Relaxed structures: InAs/Al0.4375Ga0.5625As0.25Sb0.75 on Al0.4375Ga0.5625As0.25Sb0.75(001)

Each layer is strained to the substrate's lattice, and an alloy is one quasirandom cell.

Bulk InAs, strained in its (001) plane (InAs), relaxed in r2SCAN+rVV10:
{"group": "I-4m2", "cell": {"a": 4.253, "c": 6.17}, "sites": [["As", "2d", 0, 0.5, 0.75], ["In", "2a", 0, 0, 0]]}

Bulk Al0.4375Ga0.5625As0.25Sb0.75, strained in its (001) plane (7 Al, 4 As, 9 Ga and 12 Sb atoms), relaxed in r2SCAN+rVV10:
32
Lattice="8.5051 0 0 0 8.5051 0 0 0 12.0296" pbc="T T T"
Al 4.229 4.138 0.631
Ga 4.153 0.08 0.716
Al 0.008 4.256 0.721
Al 0.118 0.004 0.807
As 2.153 0.013 2.216
Sb 6.357 0.014 2.229
Sb 2.144 4.244 2.238
Sb 6.349 4.246 2.24
Al 2.131 2.014 3.674
Ga 2.146 6.481 3.661
Al 6.377 2.123 3.825
Ga 6.357 6.391 3.791
Sb 0.06 2.11 5.302
Sb 4.196 2.111 5.309
Sb 0.051 6.402 5.282
Sb 4.201 6.401 5.292
Ga 4.139 4.261 6.827
Ga 0.103 0.012 6.869
Al 0.136 4.245 6.864
Ga 4.15 8.503 6.855
As 2.143 0.011 8.299
Sb 6.364 0.015 8.288
As 2.156 4.241 8.308
Sb 6.356 4.239 8.298
Ga 2.139 6.386 9.623
Al 2.219 2.121 9.69
Ga 6.371 6.399 9.792
Ga 6.271 2.106 9.869
Sb 0.035 2.108 11.235
As 4.192 2.096 11.242
Sb 0.05 6.403 11.233
Sb 4.206 6.394 11.248

A superlattice of the two layers (12 Al, 29 As, 12 Ga, 24 In and 19 Sb atoms), relaxed in r2SCAN:
96
Lattice="8.5051 0 0 0 8.5051 0 0 0 36.5476" pbc="T T T"
In 0.023 4.277 0.766
In 4.223 4.262 0.799
In 8.494 8.478 0.821
In 4.258 8.5 0.852
As 6.385 4.261 2.303
As 2.114 4.262 2.353
As 2.115 8.495 2.362
As 6.385 8.496 2.374
In 2.117 2.127 3.887
In 6.384 2.145 3.875
In 2.122 6.377 3.907
In 6.379 6.359 3.892
As 4.254 2.131 5.414
As 8.5 2.131 5.428
As 4.254 6.374 5.432
As 8.499 6.374 5.438
In 4.254 0.004 6.96
In 8.501 0.002 6.967
In 4.251 4.247 6.967
In 8.504 4.25 6.974
As 2.127 0.001 8.504
As 6.376 0.002 8.505
As 2.127 4.251 8.505
As 6.376 4.251 8.505
In 2.126 2.129 10.046
In 6.379 2.127 10.043
In 2.128 6.376 10.044
In 6.377 6.378 10.041
As 4.255 2.133 11.582
As 8.503 2.133 11.583
As 4.255 6.373 11.584
As 8.503 6.372 11.579
In 0.003 -0.001 13.107
In 4.251 0.003 13.108
In 4.266 4.251 13.133
In 8.493 4.253 13.133
As 2.127 0.002 14.644
As 6.38 0.002 14.637
As 2.128 4.251 14.654
As 6.379 4.252 14.699
In 2.128 2.123 16.186
In 6.38 2.095 16.211
In 2.133 6.383 16.178
In 6.376 6.412 16.205
As 0.014 6.403 17.741
As 4.242 6.402 17.748
As 0.014 2.105 17.759
As 4.242 2.103 17.76
Al 4.261 4.262 19.019
Al 8.502 4.263 19.007
Al 0.089 8.497 19.09
Ga 4.186 8.497 19.125
Sb 2.123 4.262 20.541
As 2.122 8.492 20.521
Sb 6.386 4.266 20.592
Sb 6.391 8.496 20.597
Al 2.128 2.012 21.954
Ga 2.116 6.478 21.985
Al 6.383 2.127 22.145
Ga 6.39 6.384 22.157
Sb 0.072 2.111 23.607
Sb 4.188 2.11 23.6
Sb 0.062 6.4 23.644
Sb 4.193 6.398 23.595
Ga 4.134 4.256 25.126
Ga 0.109 0.025 25.189
Al 0.141 4.231 25.185
Ga 4.147 8.504 25.151
As 2.149 0.015 26.604
Sb 6.359 0.019 26.59
As 2.161 4.236 26.613
Sb 6.353 4.234 26.599
Ga 2.141 6.386 27.918
Al 2.22 2.12 27.986
Ga 6.37 6.398 28.091
Ga 6.267 2.107 28.17
Sb 0.04 2.109 29.526
As 4.183 2.097 29.531
Sb 0.056 6.402 29.527
Sb 4.2 6.392 29.542
Al 4.213 4.133 30.945
Ga 4.142 0.085 31.027
Al 0.024 4.254 31.042
Al 0.129 0.007 31.122
As 2.154 0.022 32.549
Sb 6.354 0.022 32.509
Sb 6.345 4.235 32.518
Sb 2.148 4.235 32.58
Al 2.13 2.009 34.036
Ga 6.339 6.389 34.038
Ga 2.157 6.486 33.99
Al 6.372 2.123 34.107
Sb 0.007 6.406 35.52
Sb 0.018 2.098 35.604
Sb 4.231 2.103 35.618
Sb 4.236 6.408 35.59
